Relaxed surfaces of LiSbO2 (C2/c)

Miller indices refer to the conventional cell with roughly a = 18.2 Å, b = 5.2 Å, c = 4.9 Å, beta = 105.1°. A slab's termination, or an adsorbate's site, needn't be the most stable one. Unless it was free, the lattice is the bulk crystal's, which may come from another functional.

A (100) slab (8 Li, 16 O and 8 Sb atoms), relaxed in r2SCAN+rVV10:
32
Lattice="4.9219 0 0 0 5.2258 0 0 0 28.6955" pbc="T T F"
O 2.211 0.687 7.215
Sb 0.293 1.218 7.219
Sb 2.753 4.008 7.219
O 4.672 4.539 7.215
O 0.188 1.369 9.139
O 2.649 3.856 9.139
Li 3.896 0.002 9.947
Li 1.435 5.224 9.947
Li 1.421 2.608 10.004
Li 3.882 2.617 10.004
O 2.667 1.258 10.816
O 0.206 3.968 10.816
Sb 2.603 1.37 12.747
Sb 0.142 3.856 12.747
O 0.698 1.95 12.817
O 3.159 3.275 12.817
Sb 0.112 1.37 15.949
O 2.017 1.95 15.878
O 4.478 3.275 15.878
Sb 2.573 3.856 15.949
O 0.048 1.258 17.88
O 2.509 3.968 17.88
Li 3.741 0.002 18.748
Li 1.294 2.608 18.692
Li 3.755 2.617 18.692
Li 1.28 5.224 18.748
O 2.527 1.369 19.557
O 0.066 3.856 19.557
O 0.504 0.687 21.48
Sb 2.423 1.218 21.477
Sb 4.884 4.008 21.477
O 2.965 4.539 21.48
